Relaxed structures: Imma BaAg2(011) on I4/mmm TiAl3(101)

3 cells of BaAg2(011) on 5 of TiAl3(101), with [100] along [11-1]; the film is strained by +3.1% and +0.9% in the plane and −1.9% along its normal. The learned potential PET-MAD placed the film on the substrate, for up to three pairs of terminations. DFT then relaxed up to 6 Å on each side of the interface, with the rest of the substrate held and the rest of the film rigid, and the same atoms of each slab alone.

The interface (24 Ag, 60 Al, 12 Ba and 20 Ti atoms), relaxed in r2SCAN+rVV10:
116
Lattice="-1.9078 4.6806 0 -17.1703 -4.6806 0 0 0 38.4" pbc="T T F"
Al -15.266 -1.14 7.179
Al -11.45 -1.14 7.179
Al -7.635 -1.14 7.179
Al -5.727 3.541 7.179
Al -1.911 3.541 7.179
Al -17.173 -2.82 7.922
Al -13.358 -2.82 7.922
Al -11.45 1.861 7.922
Al -7.634 1.861 7.922
Al -3.818 1.861 7.922
Ti -17.172 0.008 8.759
Ti -13.357 0.008 8.759
Ti -9.541 0.008 8.759
Ti -5.726 0.008 8.759
Ti -1.91 0.008 8.759
Al -15.265 -1.953 9.688
Al -11.45 -1.953 9.688
Al -7.634 -1.953 9.688
Al -5.726 2.728 9.688
Al -1.91 2.728 9.688
Al -17.172 -3.905 10.528
Al -15.264 0.776 10.528
Al -11.448 0.776 10.528
Al -7.633 0.776 10.528
Al -3.817 0.776 10.528
Al -17.173 -1.157 11.39
Al -13.357 -1.157 11.39
Al -9.542 -1.157 11.39
Al -5.726 -1.157 11.39
Al -3.818 3.524 11.39
Ti -15.262 -3.111 12.254
Ti -11.447 -3.111 12.254
Ti -9.539 1.57 12.254
Ti -5.723 1.57 12.254
Ti -1.908 1.57 12.254
Al -15.262 -0.381 13.125
Al -11.447 -0.381 13.125
Al -7.631 -0.381 13.125
Al -3.816 -0.381 13.125
Al -1.908 4.299 13.125
Al -17.17 -2.333 13.996
Al -13.355 -2.333 13.996
Al -9.539 -2.333 13.996
Al -7.631 2.348 13.996
Al -3.816 2.348 13.996
Al -17.16 0.402 14.867
Al -13.355 0.402 14.874
Al -9.541 0.404 14.869
Al -5.718 0.4 14.861
Al -1.906 0.404 14.864
Ti -15.251 -1.551 15.742
Ti -11.454 -1.548 15.745
Ti -7.627 -1.541 15.747
Ti -5.716 3.127 15.728
Ti -1.91 3.138 15.744
Al -17.163 -3.498 16.604
Al -13.352 -3.509 16.631
Al -11.458 1.177 16.619
Al -7.619 1.175 16.605
Al -3.816 1.176 16.596
Al -17.154 -0.784 17.492
Al -13.359 -0.772 17.516
Al -9.555 -0.763 17.479
Al -5.688 -0.778 17.497
Al -3.831 3.927 17.471
Al -1.911 1.921 18.343
Al -9.532 1.962 18.319
Al -11.439 -2.774 18.407
Al -15.255 -2.72 18.357
Al -5.7 1.926 18.358
Ti -17.161 -4.669 19.16
Ti -11.428 0.014 19.25
Ti -7.62 -0.012 19.157
Ti -15.308 -0.024 19.293
Ti -3.793 0.005 19.294
Al -9.591 -1.816 20.045
Al -7.54 2.753 20.043
Al -3.768 2.81 19.996
Al -17.311 -1.929 20.053
Al -13.251 -1.853 20.061
Ag -9.58 1.533 20.974
Ag -15.184 -3.151 21.055
Ag -5.728 3.296 21.971
Ag -3.846 1.301 22.061
Ag -16.447 -0.888 22.295
Ag -10.356 -0.716 22.285
Ba -13.36 0.787 22.294
Ba -6.986 0.083 22.503
Ba -0.742 0.19 22.495
Ag -6.952 2.985 24.526
Ag -17.902 -1.662 24.571
Ag -11.571 -1.482 24.618
Ba -14.737 -2.929 25.056
Ba -10.268 1.706 25.214
Ba -3.888 1.662 25.45
Ag -7.024 0.303 25.732
Ag -0.657 0.334 25.749
Ag -13.46 0.413 25.668
Ba -18.103 -1.688 27.905
Ba -11.744 -1.688 27.905
Ba -7.292 2.993 27.905
Ag -14.885 -0.295 28.032
Ag -8.526 -0.295 28.032
Ag -2.167 -0.295 28.032
Ag -14.906 -3.043 28.991
Ag -10.455 1.638 28.991
Ag -4.095 1.638 28.991
Ag -17.273 -4.08 30.252
Ag -12.821 0.6 30.252
Ag -6.462 0.6 30.252
Ag -12.877 -2.161 30.875
Ag -8.426 2.52 30.875
Ag -2.066 2.52 30.875
Ba -15.981 -0.741 31.276
Ba -9.622 -0.741 31.276
Ba -3.263 -0.741 31.276

The strained slab of Imma BaAg2(011) alone (24 Ag and 12 Ba atoms), relaxed in r2SCAN+rVV10:
36
Lattice="-1.9078 4.6806 0 -17.1703 -4.6806 0 0 0 22.4" pbc="T T F"
Ba -16.928 -3.985 6.677
Ba -12.475 0.696 6.68
Ba -6.116 0.694 6.678
Ag -13.67 -2.563 7.088
Ag -9.217 2.116 7.09
Ag -2.857 2.117 7.085
Ag -15.642 -0.646 7.69
Ag -9.278 -0.648 7.697
Ag -2.922 -0.645 7.693
Ag -18 -1.68 8.957
Ag -11.641 -1.68 8.958
Ag -7.188 2.999 8.959
Ag -13.562 0.258 9.944
Ag -7.2 0.253 9.939
Ag -0.843 0.256 9.941
Ba -14.799 -3.029 10.059
Ba -10.345 1.645 10.061
Ba -3.987 1.649 10.059
Ba -18.092 -1.704 12.351
Ba -11.733 -1.704 12.351
Ba -7.281 2.976 12.351
Ag -14.874 -0.311 12.478
Ag -8.515 -0.311 12.478
Ag -2.156 -0.311 12.478
Ag -14.895 -3.059 13.438
Ag -10.444 1.621 13.438
Ag -4.084 1.621 13.438
Ag -17.262 -4.097 14.698
Ag -12.81 0.584 14.698
Ag -6.451 0.584 14.698
Ag -12.866 -2.177 15.321
Ag -8.415 2.503 15.321
Ag -2.055 2.503 15.321
Ba -15.971 -0.758 15.723
Ba -9.611 -0.758 15.723
Ba -3.252 -0.758 15.723

The interface (24 Ag, 60 Al, 12 Ba and 20 Ti atoms), relaxed in r2SCAN+rVV10:
116
Lattice="-1.9078 4.6806 0 -17.1703 -4.6806 0 0 0 38.4" pbc="T T F"
Al -17.171 -4.346 7.157
Al -15.264 0.334 7.157
Al -11.448 0.334 7.157
Al -7.632 0.334 7.157
Al -3.817 0.334 7.157
Ti -17.172 -1.524 7.946
Ti -13.356 -1.524 7.946
Ti -9.541 -1.524 7.946
Ti -5.725 -1.524 7.946
Ti -3.817 3.157 7.946
Al -15.262 -3.459 8.768
Al -13.354 1.221 8.768
Al -9.539 1.221 8.768
Al -5.723 1.221 8.768
Al -1.907 1.221 8.768
Al -15.263 -0.765 9.702
Al -11.447 -0.765 9.702
Al -7.631 -0.765 9.702
Al -3.816 -0.765 9.702
Al -1.908 3.915 9.702
Al -17.173 -2.712 10.541
Al -13.357 -2.712 10.541
Al -11.449 1.968 10.541
Al -7.634 1.968 10.541
Al -3.818 1.968 10.541
Ti -17.171 0.017 11.421
Ti -13.355 0.017 11.421
Ti -9.539 0.017 11.421
Ti -5.724 0.017 11.421
Ti -1.908 0.017 11.421
Al -15.262 -1.937 12.278
Al -11.447 -1.937 12.278
Al -7.631 -1.937 12.278
Al -5.723 2.744 12.278
Al -1.908 2.744 12.278
Al -17.17 -3.888 13.149
Al -15.262 0.792 13.149
Al -11.447 0.792 13.149
Al -7.631 0.792 13.149
Al -3.816 0.792 13.149
Al -17.17 -1.159 14.02
Al -13.355 -1.159 14.02
Al -9.539 -1.159 14.02
Al -5.723 -1.159 14.02
Al -3.816 3.521 14.02
Ti -15.266 -3.113 14.9
Ti -11.442 -3.11 14.894
Ti -9.546 1.574 14.893
Ti -5.722 1.575 14.905
Ti -1.907 1.57 14.899
Al -15.269 -0.391 15.756
Al -11.447 -0.385 15.755
Al -7.64 -0.375 15.766
Al -3.814 -0.38 15.775
Al -1.91 4.294 15.772
Al -17.176 -2.332 16.645
Al -13.348 -2.32 16.622
Al -9.543 -2.317 16.646
Al -7.645 2.374 16.629
Al -3.811 2.393 16.646
Al -17.148 0.38 17.507
Al -13.361 0.382 17.489
Al -9.556 0.389 17.504
Al -5.718 0.424 17.485
Al -1.915 0.391 17.529
Ti -15.262 -1.575 18.362
Ti -11.453 -1.537 18.399
Ti -7.624 -1.532 18.4
Ti -5.769 3.137 18.419
Ti -1.875 3.135 18.442
Al -17.16 -3.487 19.212
Al -13.299 -3.398 19.184
Al -11.498 1.186 19.215
Al -7.725 1.295 19.176
Al -3.766 1.313 19.221
Al -13.466 -0.461 20.093
Al -9.459 -0.537 20.12
Al -17.026 -0.446 20.103
Al -5.804 -0.185 20.052
Al -1.93 -0.523 20.153
Ag -14.972 -2.75 21.152
Ag -9.896 1.819 21.215
Ag -3.941 0.673 21.778
Ag -15.225 -0.23 22.157
Ba -11.571 -2.1 22.304
Ba -0.91 2.133 22.431
Ba -6.939 2.258 22.436
Ag -8.632 -0.576 22.623
Ag -3.956 3.474 22.731
Ag -13.392 -0.168 24.478
Ag -6.808 -0.306 24.67
Ag -2.344 4.397 24.744
Ba -14.55 -3.485 25.201
Ba -10.138 1.187 25.266
Ba -3.671 1.031 25.396
Ag -17.696 -2.214 25.74
Ag -11.428 -2.113 25.677
Ag -6.911 2.442 25.753
Ba -13.066 -0.161 27.939
Ba -6.707 -0.161 27.939
Ba -2.256 4.52 27.939
Ag -16.284 -1.555 28.066
Ag -9.925 -1.554 28.066
Ag -5.473 3.126 28.066
Ag -14.355 -3.487 29.026
Ag -9.904 1.194 29.026
Ag -3.545 1.194 29.026
Ag -11.989 -2.449 30.286
Ag -7.537 2.232 30.286
Ag -1.178 2.232 30.286
Ag -16.385 -4.369 30.909
Ag -11.933 0.312 30.909
Ag -5.574 0.312 30.909
Ba -15.188 -1.108 31.311
Ba -8.829 -1.108 31.311
Ba -4.377 3.573 31.311
